Relaxed structures from a DFT study of the 180° domain wall on (10-10) in wurtzite Zn0.750Ca0.250O

They can include metastable forms and reference structures, such as a clean host or a free molecule. Learned potentials proposed many of the starting structures, and made any amorphous part.

The alloy with the wall at one place (27 Ca, 108 O and 81 Zn atoms), relaxed in r2SCAN+rVV10:
216
Lattice="10.3595 0 -0.0117 0 10.1279 -0.0062 -0.0272 1.6707 26.3622" pbc="T T T"
O 2.858 2.729 0.857
O 8.13 2.697 0.87
O 2.667 8.982 0.862
O 8.095 8.976 0.893
Zn 4.885 2.524 0.996
Zn 10.136 2.532 1.019
Ca 0.01 9.035 0.998
Zn 4.836 9.09 0.995
Zn 5.012 5.837 1.058
Zn 10.154 5.774 1.103
O 8.171 5.876 1.147
O 3.045 5.882 1.214
O 5.22 0.734 1.774
Ca 7.553 0.759 1.771
Ca 2.424 0.825 1.865
Zn 7.544 4.221 1.944
Zn 2.34 4.251 1.941
O 0.109 0.881 2.04
O 0.362 4.124 1.999
O 5.543 4.118 1.961
O 5.503 7.522 1.985
Zn 7.518 7.498 2.013
Zn 2.41 7.443 2.122
O 0.451 7.243 2.191
O 2.954 4.311 3.78
O 8.142 4.352 3.797
Zn 9.976 0.773 3.947
Zn 4.916 4.223 3.877
Zn 10.102 4.203 3.873
Zn 4.902 7.409 3.892
O 8.168 7.5 3.905
O 2.859 0.63 3.975
Ca 5.068 0.696 3.974
O 7.93 0.667 3.982
Zn 10.136 7.44 3.989
O 2.914 7.547 4.023
Zn 2.357 5.83 4.832
Zn 7.512 5.895 4.821
O 5.658 8.915 4.785
O 0.054 2.49 4.861
Ca 2.363 2.526 4.91
O 5.54 5.81 4.868
Zn 7.597 9.089 4.889
O 0.197 9.19 4.91
Zn 2.229 9.208 4.919
Ca 7.611 2.608 5.023
O 5.276 2.656 5.019
O 0.359 5.793 4.956
O 3.054 5.58 6.659
O 8.029 5.724 6.75
O 2.922 9.24 6.745
Zn 5.018 5.692 6.792
Zn 10.002 5.818 6.787
Zn 9.912 9.108 6.809
Zn 4.795 2.502 6.93
Ca 5.147 9.056 6.872
O 7.884 9.131 6.91
O 2.738 2.362 7.087
O 8.152 2.479 7.122
Ca 10.342 2.473 7.134
O 5.531 0.907 7.749
Ca 2.236 7.384 7.697
Zn 7.494 0.804 7.819
O 5.516 4.098 7.849
Zn 2.432 4.167 7.844
Zn 7.555 7.328 7.84
O 0.011 7.476 7.818
Zn 2.321 0.573 7.854
Zn 7.488 4.141 7.858
O 0.482 4.503 7.947
O 0.34 10.535 7.851
O 5.557 7.188 7.972
Zn 10.083 0.64 9.663
O 8.08 0.832 9.695
O 3.031 3.948 9.662
Zn 4.986 4.082 9.745
O 8.126 4.188 9.725
Zn 10.11 4.328 9.743
O 8.091 7.203 9.717
O 2.958 7.628 9.745
O 2.698 0.646 9.8
Zn 10.072 7.321 9.76
Zn 4.948 7.505 9.821
Ca 4.932 0.752 9.876
O 0.22 2.457 10.239
Zn 2.212 2.415 10.495
Zn 7.66 2.504 10.582
Zn 7.324 5.697 10.656
Zn 2.173 9.11 10.67
O 5.688 2.598 10.771
O 5.211 5.777 10.765
O 0.018 9.105 10.776
Ca 7.856 9.104 10.832
O 0.373 5.827 10.861
Ca 2.691 5.757 10.898
O 5.584 9.012 10.85
O 2.25 2.578 12.449
Ca -0.002 2.48 12.491
O 7.875 2.408 12.62
O 7.36 5.521 12.584
O 2.315 8.993 12.609
Zn 5.707 2.422 12.69
Zn 5.377 5.725 12.753
Zn 0.316 9.078 12.8
Zn 5.589 9.18 12.809
Zn 0.47 5.876 12.862
O 7.577 9.266 13.037
O 2.45 5.81 13.124
O 4.887 3.99 13.494
Zn 2.9 3.971 13.627
Zn 8.149 4.106 13.631
Ca 2.771 10.91 13.63
O 5.032 10.919 13.59
O 10.104 4.3 13.717
O 5.07 7.47 13.699
Zn 3.039 7.568 13.738
Zn 8.204 10.925 13.739
Ca 7.982 7.25 13.763
O 10.184 7.479 13.754
O 10.253 10.744 13.764
O 7.418 1.118 15.488
O 2.287 3.762 15.49
Zn 5.465 10.911 15.536
Zn 0.299 4.004 15.571
Ca 5.588 3.982 15.576
O 7.815 4.176 15.555
Zn 0.393 7.639 15.639
O 2.361 7.794 15.563
Zn 5.483 7.431 15.697
Zn 0.394 10.822 15.71
O 2.342 10.828 15.815
O 7.455 7.274 15.867
Ca 2.587 5.766 16.433
O 4.77 5.81 16.4
O 5.074 9.219 16.514
Ca 7.928 9.316 16.485
O 10.143 2.37 16.581
Zn 8.173 2.534 16.58
Zn 8.341 5.729 16.641
O 0.054 5.812 16.553
O 10.161 9.201 16.644
O 4.844 2.221 16.709
Zn 2.887 2.342 16.69
Zn 3.046 9.237 16.67
O 7.424 2.58 18.375
O 7.553 5.632 18.419
Zn 0.411 2.393 18.478
Ca 5.316 5.68 18.506
Zn 0.458 5.775 18.534
Zn 0.472 9.208 18.508
Zn 5.473 9.308 18.504
Zn 5.463 2.303 18.556
O 2.373 2.419 18.595
O 2.467 9.203 18.579
O 7.418 9.341 18.577
O 2.492 5.75 18.734
O 10.097 4.088 19.227
O 10.317 7.481 19.328
Zn 8.103 4.093 19.404
O 4.979 7.651 19.366
Zn 2.997 7.529 19.494
Ca 8.082 7.48 19.452
O -0.002 10.868 19.535
O 4.912 3.816 19.647
Zn 2.951 4.005 19.625
Zn 2.931 10.891 19.551
O 4.938 10.854 19.635
Ca 8.127 11.055 19.641
Ca 0.133 4.04 21.434
O 7.715 4.037 21.409
O 2.354 4.038 21.483
Zn 5.648 3.955 21.452
Ca 0.453 7.54 21.506
O 2.72 7.536 21.493
Ca 5.368 7.625 21.519
Zn 0.406 10.89 21.511
O 2.383 10.951 21.459
O 7.654 7.508 21.641
Zn 5.448 10.953 21.57
O 7.404 10.916 21.7
O 4.955 5.591 22.209
Zn 2.999 5.683 22.303
Zn 2.955 9.328 22.422
O 10.014 2.242 22.529
Zn 2.985 2.454 22.469
Zn 8.105 5.772 22.451
Zn 8.076 9.257 22.486
O 10.053 9.334 22.452
Zn 8.049 2.379 22.609
O 4.966 2.459 22.565
O 10.084 5.821 22.638
O 4.877 9.437 22.652
O 2.477 5.675 24.227
O 2.24 9.365 24.215
O 7.524 5.598 24.281
Zn 0.287 9.251 24.323
O 7.475 9.321 24.333
Zn 0.323 2.399 24.377
O 2.31 2.413 24.352
Zn 0.437 5.726 24.447
Ca 5.32 5.661 24.377
Zn 5.511 2.326 24.484
O 7.507 2.432 24.504
Zn 5.511 9.26 24.496
Zn 2.87 10.881 25.243
O 10.095 10.875 25.183
Zn 2.844 4.046 25.282
Zn 8.181 4.106 25.282
Ca 8.056 7.464 25.325
Zn 8.1 10.857 25.312
O 4.846 3.854 25.448
O 10.238 4.074 25.364
O 0.103 7.498 25.437
Ca 2.662 7.576 25.419
O 4.866 10.854 25.413
O 5.096 7.599 25.454

The alloy with the wall at one place (27 Ca, 108 O and 81 Zn atoms), relaxed in r2SCAN+rVV10:
216
Lattice="10.3595 0 0 0 10.1279 0 -0.0568 1.6546 26.3631" pbc="T T T"
O 8.148 2.698 0.891
O 2.855 2.751 0.861
O 2.674 9.014 0.878
O 8.108 9.024 0.912
Zn 4.878 2.55 1.01
Zn 5.021 5.858 1.032
Ca 0.025 9.091 1.02
Zn 4.833 9.119 1.015
Zn 10.156 2.542 1.056
Zn 10.162 5.801 1.112
O 8.18 5.901 1.12
O 3.05 5.905 1.208
O 5.163 0.763 1.832
Ca 7.493 0.782 1.788
Ca 2.487 0.85 1.911
O 5.554 4.15 1.939
Zn 7.555 4.247 1.925
Zn 2.342 4.276 1.939
O 0.365 4.154 2.013
O 5.521 7.534 1.953
Zn 7.537 7.519 2
O 0.18 0.919 2.081
Zn 2.404 7.462 2.11
O 0.447 7.276 2.19
O 2.963 4.328 3.776
O 8.147 4.414 3.775
Zn 4.902 7.437 3.843
Zn 4.932 4.269 3.854
Zn 10.096 4.261 3.891
O 8.183 7.521 3.894
O 2.849 0.701 4.049
O 7.953 0.697 3.976
Zn 9.984 0.797 3.97
Zn 10.146 7.474 4.01
O 2.913 7.578 4.011
Ca 5.062 0.769 4.061
O 5.682 8.939 4.706
Zn 2.383 5.854 4.823
Zn 7.481 5.934 4.804
O 10.336 2.534 4.906
Ca 2.265 2.596 4.928
O 5.516 5.862 4.867
Zn 7.612 9.117 4.863
O 0.202 9.218 4.946
Zn 2.231 9.235 4.915
Ca 7.693 2.652 5.007
O 5.38 2.756 4.99
O 0.381 5.837 4.972
O 3.053 5.588 6.661
O 8 5.705 6.729
O 2.93 9.179 6.742
Zn 5.021 5.693 6.806
Zn 9.96 5.788 6.79
Ca 5.145 8.934 6.789
Zn 4.804 2.559 6.855
O 7.901 9.155 6.881
Zn 9.918 9.157 6.867
O 2.764 2.391 7.078
O 8.108 2.481 7.144
Ca 10.284 2.416 7.227
O 5.423 0.853 7.48
Ca 2.104 7.365 7.622
Zn 7.399 0.796 7.728
Zn 2.462 0.589 7.785
Zn 2.475 4.172 7.849
Zn 7.439 4.155 7.828
Zn 7.707 7.34 7.848
O 5.419 4.095 7.892
O 0.448 4.467 7.873
O 10.175 7.465 7.871
O 0.462 10.507 7.913
O 5.632 7.158 7.95
Ca 5.146 0.768 9.691
O 7.399 0.863 9.673
O 2.672 0.683 9.842
O 2.388 4.025 9.774
Zn 0.379 4.196 9.8
O 7.588 4.161 9.784
O 7.723 7.295 9.827
O 2.208 7.612 9.773
Zn 0.565 10.734 9.843
Zn 5.534 4.186 9.877
Zn 5.671 7.315 9.888
Zn 0.207 7.533 9.856
O 10.121 2.379 10.269
Zn 8.113 2.434 10.473
Zn 2.98 2.484 10.757
O 4.961 2.607 10.848
Zn 8.259 5.682 10.778
O 4.976 5.784 10.817
O 5.054 8.945 10.84
Zn 3.009 9.041 10.772
Ca 8.029 9.257 10.77
Ca 2.768 5.842 10.938
O 10.311 5.795 10.918
O 10.259 9.219 10.87
Ca 0.059 2.429 12.518
O 7.808 2.386 12.55
O 2.264 2.55 12.544
Zn 5.718 2.402 12.627
O 7.48 5.523 12.562
O 2.43 8.962 12.636
Zn 5.509 5.692 12.682
Zn 0.442 9.057 12.764
Zn 5.521 9.179 12.769
Zn 0.421 5.841 12.929
O 7.481 9.3 12.902
O 2.381 5.79 13.142
O 4.946 4.003 13.496
Zn 8.142 4.058 13.637
O 5.043 10.916 13.61
Zn 2.961 3.987 13.657
Ca 7.958 7.324 13.711
O 5.124 7.428 13.69
Ca 2.806 10.878 13.708
Zn 8.185 10.898 13.695
O 10.102 4.229 13.754
Zn 3.097 7.502 13.777
O 10.18 7.499 13.757
O 10.242 10.695 13.786
O 7.461 1.068 15.469
O 2.33 3.756 15.517
Zn 5.503 10.888 15.538
Zn 0.335 3.974 15.589
Ca 5.579 3.974 15.587
O 7.804 4.143 15.558
Zn 0.4 7.627 15.629
O 2.375 7.778 15.573
Zn 5.512 7.412 15.691
Zn 0.383 10.795 15.716
O 7.488 7.266 15.832
O 2.331 10.806 15.869
O 4.78 5.811 16.42
Ca 2.596 5.761 16.469
O 5.095 9.197 16.524
Ca 7.948 9.288 16.522
O 10.156 2.349 16.605
Zn 8.184 2.506 16.572
Zn 8.354 5.712 16.613
O 0.07 5.793 16.552
O 4.867 2.191 16.714
Zn 2.91 2.322 16.712
Zn 3.066 9.213 16.692
O 10.176 9.173 16.677
O 7.442 2.557 18.373
O 7.577 5.625 18.404
Zn 0.428 2.374 18.487
Ca 5.342 5.672 18.517
Zn 0.46 5.764 18.541
Zn 0.491 9.188 18.524
Zn 5.484 9.29 18.519
Zn 5.481 2.287 18.562
O 2.389 2.408 18.613
O 2.485 9.183 18.601
O 7.43 9.316 18.608
O 2.496 5.741 18.759
O 10.11 4.071 19.241
Zn 8.118 4.08 19.39
O -0.031 7.465 19.361
O 4.996 7.636 19.389
Zn 3.014 7.513 19.519
Ca 8.095 7.456 19.481
O 0.013 10.851 19.547
O 4.93 3.804 19.649
Zn 2.968 3.995 19.636
O 4.952 10.843 19.644
Zn 2.945 10.877 19.565
Ca 8.143 11.041 19.653
Ca 0.147 4.037 21.436
O 7.73 4.035 21.403
Zn 5.664 3.95 21.455
O 2.367 4.032 21.491
Ca 0.468 7.538 21.526
O 2.735 7.533 21.516
Ca 5.38 7.625 21.543
Zn 0.419 10.886 21.524
O 2.395 10.948 21.47
Zn 5.463 10.953 21.578
O 7.665 7.506 21.669
O 7.419 10.919 21.71
O 4.97 5.583 22.216
Zn 3.015 5.675 22.31
Zn 2.97 9.329 22.438
Zn 2.999 2.45 22.479
Zn 8.116 5.758 22.46
Zn 8.087 9.262 22.502
O 10.064 9.333 22.48
O 10.027 2.243 22.55
Zn 8.063 2.383 22.617
O 4.98 2.459 22.573
O 10.094 5.813 22.66
O 4.891 9.445 22.664
O 2.488 5.665 24.231
O 2.254 9.374 24.23
O 7.535 5.585 24.291
Zn 0.303 9.259 24.34
O 7.485 9.334 24.349
Zn 0.335 2.402 24.386
O 2.321 2.413 24.358
Ca 5.333 5.649 24.385
Zn 5.524 2.329 24.491
O 7.519 2.438 24.511
Zn 0.452 5.716 24.454
Zn 5.521 9.272 24.51
O 10.108 10.881 25.212
Zn 2.851 4.041 25.293
Zn 8.199 4.103 25.303
Ca 8.086 7.463 25.301
Zn 2.881 10.889 25.259
Zn 8.113 10.867 25.329
O 10.252 4.073 25.396
O 0.122 7.497 25.436
Ca 2.67 7.57 25.411
O 5.09 7.598 25.432
O 4.878 10.865 25.432
O 4.855 3.848 25.469

The alloy with the wall at one place (27 Ca, 108 O and 81 Zn atoms), relaxed in r2SCAN+rVV10:
216
Lattice="10.3595 0 0 0 10.1279 0 -0.0568 1.6546 26.3631" pbc="T T T"
O 2.867 2.724 0.869
O 8.12 2.707 0.854
O 2.671 8.991 0.878
O 8.091 8.966 0.887
Zn 4.894 2.514 1.004
Zn 10.124 2.538 1.02
Ca 0.005 9.019 0.994
Zn 4.844 9.097 1.004
Zn 5.014 5.837 1.063
Zn 10.155 5.776 1.12
O 3.047 5.887 1.219
O 8.172 5.877 1.154
O 5.26 0.732 1.772
Ca 7.591 0.76 1.773
Ca 2.384 0.831 1.872
Zn 7.547 4.221 1.948
Zn 2.336 4.252 1.936
O 0.067 0.873 2.024
O 0.36 4.122 1.989
O 5.546 4.117 1.965
O 5.501 7.52 1.993
Zn 7.515 7.499 2.018
Zn 2.417 7.447 2.135
O 0.458 7.24 2.201
O 2.946 4.325 3.773
O 8.151 4.337 3.802
Zn 4.903 4.232 3.865
Zn 10.115 4.189 3.883
Zn 4.903 7.402 3.899
O 8.172 7.502 3.908
O 2.865 0.617 3.967
Ca 5.071 0.675 3.961
O 7.927 0.68 3.997
Zn 9.977 0.779 3.96
Zn 10.14 7.442 4.012
O 2.916 7.547 4.04
O 0.129 2.481 4.821
Zn 2.341 5.829 4.839
Zn 7.529 5.891 4.82
O 5.668 8.905 4.79
Ca 2.442 2.526 4.923
O 5.552 5.799 4.866
Zn 7.606 9.092 4.896
O 0.197 9.198 4.919
Zn 2.229 9.213 4.933
O 5.205 2.647 5.017
Ca 7.538 2.618 5.02
O 0.35 5.787 4.96
O 3.045 5.558 6.66
O 8.034 5.719 6.749
Zn 5.011 5.677 6.78
Zn 10.011 5.804 6.812
Zn 9.922 9.112 6.837
O 2.926 9.259 6.761
Ca 5.156 9.058 6.872
O 7.892 9.128 6.915
Zn 4.786 2.503 6.955
Ca -0.007 2.45 7.07
O 2.736 2.355 7.12
O 8.163 2.481 7.087
O 5.559 0.91 7.733
Ca 2.277 7.384 7.705
Zn 7.525 0.813 7.823
Zn 7.54 7.318 7.827
O 0.055 7.473 7.795
Zn 2.305 0.57 7.891
O 5.524 4.1 7.851
Zn 7.502 4.13 7.862
Zn 2.408 4.162 7.866
O 0.451 4.448 7.947
O 0.324 10.547 7.895
O 5.538 7.176 7.965
Zn 10.1 0.689 9.724
O 8.094 0.867 9.701
O 3.04 4.002 9.68
Zn 5 4.144 9.746
O 8.097 4.156 9.73
O 8.102 7.224 9.688
Zn 10.072 7.359 9.735
O 2.701 0.645 9.834
Ca 4.93 0.733 9.842
Zn 10.079 4.258 9.756
Zn 4.948 7.453 9.825
O 2.966 7.617 9.763
O 0.317 2.461 10.386
Zn 2.286 2.432 10.533
Zn 7.557 2.505 10.646
Zn 7.369 5.713 10.693
Zn 2.156 9.102 10.727
O 5.589 2.595 10.766
O 0.366 5.826 10.77
O 5.584 8.994 10.829
O 0.09 9.114 10.799
Ca 7.801 9.116 10.795
Ca 2.605 5.775 10.925
O 5.337 5.782 10.854
O 2.835 2.61 12.463
O 8.156 5.597 12.468
O 2.903 8.915 12.538
O 8.021 2.385 12.554
Ca 10.238 2.368 12.592
Zn 4.866 2.573 12.558
Zn 10.124 5.774 12.63
Zn 4.909 8.981 12.651
Zn 10.131 9.218 12.831
Zn 4.982 5.824 12.871
O 8.151 9.379 12.974
O 3.003 5.807 13.13
Zn 7.287 0.878 13.524
Zn 7.62 4.04 13.481
O 5.598 4.088 13.496
O 5.155 10.875 13.542
Zn 2.338 4.07 13.677
O 0.328 4.24 13.66
O 0.084 7.45 13.695
Zn 2.244 7.51 13.681
O 5.554 7.49 13.704
Ca 2.734 10.822 13.689
Ca 7.832 7.348 13.752
O 0.476 10.733 13.754
O 7.275 1.179 15.446
O 7.981 4.181 15.45
O 2.291 3.792 15.601
Zn 0.225 4.024 15.608
O 2.264 7.794 15.596
Zn 5.331 10.909 15.606
Ca 5.682 3.983 15.671
Zn 5.553 7.45 15.696
Zn 0.28 7.612 15.713
Zn 0.504 10.815 15.706
O 7.575 7.348 15.917
O 2.47 10.831 15.901
Ca 2.643 5.795 16.449
O 4.832 5.841 16.413
Zn 8.195 2.517 16.507
O 5.061 9.194 16.542
Ca 7.95 9.431 16.452
O 10.154 2.332 16.584
Zn 8.334 5.725 16.624
O 0.043 5.805 16.579
Zn 3.041 9.18 16.709
O 10.167 9.245 16.658
O 4.835 2.259 16.762
Zn 2.89 2.377 16.762
O 7.447 2.578 18.32
O 7.515 5.603 18.387
Zn 0.402 2.381 18.48
Ca 5.285 5.685 18.542
Zn 0.487 5.764 18.545
Zn 0.469 9.212 18.516
Zn 5.488 9.31 18.518
O 7.429 9.373 18.55
Zn 5.491 2.3 18.587
O 2.462 9.188 18.614
O 2.355 2.413 18.656
O 2.523 5.749 18.752
O 10.098 4.085 19.234
O 10.309 7.474 19.315
Zn 8.104 4.088 19.381
Ca 8.07 7.48 19.375
O 4.992 7.664 19.397
Zn 3.006 7.531 19.534
O -0.011 10.863 19.547
Zn 2.94 10.88 19.571
Ca 8.124 11.071 19.642
O 4.921 3.807 19.67
Zn 2.959 3.995 19.656
O 4.948 10.853 19.651
Ca 0.136 4.031 21.431
O 7.722 4.027 21.394
O 2.356 4.037 21.508
Zn 5.656 3.954 21.472
Ca 0.416 7.535 21.489
O 2.692 7.53 21.513
Ca 5.413 7.627 21.538
Zn 0.413 10.886 21.517
O 2.389 10.945 21.478
O 7.702 7.506 21.592
Zn 5.448 10.947 21.588
O 7.405 10.909 21.702
O 4.956 5.598 22.21
Zn 2.997 5.689 22.314
Zn 8.115 5.769 22.433
Zn 2.95 9.313 22.436
O 10.016 2.239 22.544
Zn 2.988 2.448 22.485
Zn 8.091 9.251 22.477
O 10.064 9.332 22.472
Zn 8.053 2.373 22.608
O 4.97 2.457 22.578
O 10.091 5.81 22.65
O 4.875 9.428 22.662
O 2.484 5.671 24.242
O 2.245 9.364 24.232
O 7.521 5.598 24.26
Zn 0.293 9.242 24.33
O 7.479 9.305 24.322
Zn 0.323 2.394 24.38
O 2.311 2.408 24.367
Zn 0.444 5.724 24.446
Ca 5.316 5.655 24.381
Zn 5.516 2.32 24.496
O 7.51 2.426 24.502
Zn 5.514 9.255 24.504
O 10.093 10.869 25.194
Zn 2.849 4.04 25.293
Zn 8.178 4.107 25.268
Ca 8.053 7.453 25.331
Zn 8.099 10.846 25.305
Zn 2.875 10.879 25.258
O 10.234 4.073 25.371
O 0.102 7.494 25.441
Ca 2.666 7.572 25.426
O 4.871 10.847 25.421
O 4.85 3.849 25.455
O 5.105 7.592 25.461

The alloy with the wall at one place (27 Ca, 108 O and 81 Zn atoms), relaxed in r2SCAN+rVV10:
216
Lattice="10.3595 0 0 0 10.1279 0 -0.0568 1.6546 26.3631" pbc="T T T"
O 2.863 2.734 0.854
O 8.125 2.711 0.873
O 2.668 8.992 0.868
O 8.094 8.975 0.906
Zn 4.891 2.526 0.988
Zn 10.128 2.539 1.033
Zn 5.01 5.839 1.05
Ca 0.006 9.026 1.005
Zn 4.838 9.098 0.996
Zn 10.156 5.784 1.124
O 3.043 5.894 1.207
O 8.174 5.882 1.164
O 5.242 0.74 1.763
Ca 7.574 0.766 1.777
Ca 2.399 0.836 1.86
Zn 2.335 4.259 1.928
O 0.085 0.878 2.031
O 0.36 4.129 1.994
O 5.544 4.122 1.956
Zn 7.545 4.227 1.956
O 5.498 7.521 1.981
Zn 7.513 7.502 2.025
Zn 2.417 7.451 2.129
O 0.459 7.245 2.208
O 2.944 4.335 3.765
O 8.147 4.346 3.808
Zn 4.901 4.241 3.856
Zn 10.11 4.199 3.886
Zn 4.902 7.406 3.887
O 8.172 7.505 3.913
O 2.86 0.625 3.961
Ca 5.064 0.686 3.956
O 7.929 0.688 3.997
Zn 9.978 0.784 3.96
Zn 10.138 7.446 4.017
O 2.914 7.554 4.035
O 0.122 2.49 4.822
Zn 2.338 5.837 4.832
Zn 7.524 5.897 4.828
O 5.671 8.912 4.767
Ca 2.432 2.535 4.911
O 5.548 5.808 4.859
Zn 7.609 9.099 4.892
O 0.194 9.202 4.924
Zn 2.225 9.22 4.924
Ca 7.535 2.624 5.022
O 5.204 2.658 5.003
O 0.347 5.792 4.968
O 3.038 5.565 6.655
Zn 5.005 5.682 6.772
O 8.03 5.722 6.756
Zn 10.006 5.809 6.82
Ca 5.158 9.06 6.846
Zn 9.916 9.113 6.842
O 2.927 9.268 6.751
Zn 4.781 2.515 6.936
O 7.888 9.128 6.913
O 2.731 2.364 7.106
Ca -0.01 2.46 7.069
O 8.163 2.494 7.088
O 5.564 0.916 7.689
Ca 2.273 7.395 7.694
Zn 7.527 0.821 7.813
O 5.519 4.106 7.838
Zn 7.532 7.319 7.832
O 0.052 7.475 7.806
Zn 2.293 0.578 7.873
Zn 7.496 4.134 7.873
Zn 2.402 4.168 7.858
O 5.529 7.186 7.949
O 0.316 10.556 7.892
O 0.444 4.455 7.962
Zn 10.101 0.693 9.727
O 8.098 0.877 9.688
O 3.033 4.005 9.67
O 8.08 4.149 9.748
Zn 4.994 4.151 9.733
O 8.096 7.217 9.693
Zn 10.065 7.353 9.747
O 2.683 0.654 9.816
Ca 4.909 0.732 9.785
Zn 10.06 4.255 9.765
Zn 4.933 7.464 9.805
O 2.951 7.62 9.757
O 0.303 2.465 10.405
Zn 2.274 2.438 10.529
Zn 7.54 2.491 10.66
O 5.572 2.576 10.721
Zn 7.385 5.711 10.72
Zn 2.144 9.112 10.717
O 0.33 5.815 10.805
O 5.346 5.799 10.814
O 5.576 9.013 10.798
O 0.083 9.11 10.795
Ca 7.795 9.125 10.775
Ca 2.561 5.774 10.904
O 2.821 2.633 12.45
Zn 4.855 2.553 12.509
O 8.167 5.602 12.512
O 2.9 8.955 12.521
O 7.988 2.368 12.571
Ca 10.205 2.397 12.605
Zn 4.893 9.047 12.608
Zn 10.128 5.788 12.689
Zn 4.923 5.847 12.788
Zn 10.115 9.19 12.833
O 8.143 9.331 12.947
O 2.96 5.813 13.102
O 5.606 4.122 13.345
Zn 7.57 4.028 13.489
O 5.239 10.908 13.588
Zn 7.327 10.97 13.615
Zn 2.275 4.083 13.701
Ca 7.664 7.349 13.747
O 0.196 7.458 13.721
Zn 2.225 7.538 13.681
O 5.453 7.512 13.662
O 0.488 10.732 13.722
Ca 2.694 10.852 13.66
O 0.301 4.238 13.774
O 8.206 1.05 15.366
O 2.964 3.78 15.482
Ca 5.171 3.892 15.45
O 7.925 4.144 15.495
Zn 4.857 7.638 15.537
O 2.855 7.8 15.517
Zn 10.176 10.947 15.523
Zn 10.006 4.162 15.651
Zn 10.181 7.414 15.729
Zn 4.916 10.783 15.675
O 8.223 7.267 15.854
O 2.957 10.859 15.865
Ca 2.65 5.772 16.397
O 5.215 5.893 16.373
O 0.249 2.462 16.533
Zn 7.64 2.454 16.539
O 0.402 5.744 16.541
O 5.543 9.164 16.49
Ca 7.827 9.315 16.517
Zn 2.313 2.389 16.612
Zn 7.349 5.735 16.56
O 0.125 9.236 16.589
Zn 2.259 9.248 16.63
O 5.623 2.141 16.661
Zn 0.325 2.402 18.523
O 7.604 2.504 18.47
O 7.346 5.555 18.473
Zn 0.55 5.751 18.493
Zn 5.529 9.262 18.474
Zn 5.563 2.274 18.591
O 2.352 2.39 18.586
Ca 5.127 5.662 18.597
Zn 0.359 9.214 18.601
O 2.373 9.203 18.605
O 2.624 5.727 18.71
O 7.51 9.247 18.652
O 10.12 4.135 19.264
O -0.019 7.431 19.329
Zn 8.131 4.093 19.404
Ca 8.11 7.347 19.431
O 4.939 7.679 19.384
Zn 2.966 7.565 19.506
Zn 2.964 10.877 19.509
Zn 2.936 3.93 19.633
O 4.977 10.812 19.617
O -0.026 10.885 19.574
O 4.904 3.724 19.666
Ca 8.119 10.966 19.748
O 7.727 4.036 21.428
O 2.412 10.95 21.441
Zn 5.665 3.942 21.454
Ca 0.127 4.041 21.457
O 2.349 4.034 21.485
Ca 0.414 7.531 21.515
O 2.678 7.532 21.495
Ca 5.417 7.644 21.508
Zn 0.442 10.897 21.54
O 7.704 7.502 21.633
Zn 5.42 10.946 21.58
O 7.367 10.907 21.79
O 4.957 5.601 22.158
Zn 2.998 5.691 22.281
Zn 2.944 9.314 22.418
Zn 2.986 2.452 22.474
Zn 8.106 5.762 22.466
Zn 8.084 9.244 22.517
O 10.059 9.344 22.471
O 10.016 2.238 22.556
Zn 8.05 2.382 22.634
O 4.963 2.461 22.575
O 10.083 5.815 22.677
O 4.865 9.421 22.66
O 2.493 5.674 24.219
O 2.236 9.369 24.215
O 7.499 5.588 24.283
Ca 5.295 5.659 24.344
Zn 0.285 9.245 24.335
Zn 0.319 2.396 24.394
O 2.306 2.411 24.356
O 7.477 9.296 24.36
Zn 5.514 2.322 24.491
O 7.508 2.427 24.53
Zn 0.451 5.723 24.462
Zn 5.51 9.253 24.5
Zn 2.871 10.879 25.246
O 10.09 10.869 25.204
Zn 2.848 4.043 25.279
Zn 8.172 4.108 25.289
Ca 8.048 7.438 25.345
Zn 8.094 10.846 25.324
O 4.848 3.858 25.441
O 10.234 4.075 25.383
O 0.104 7.495 25.446
Ca 2.666 7.577 25.412
O 5.094 7.586 25.448
O 4.865 10.848 25.414
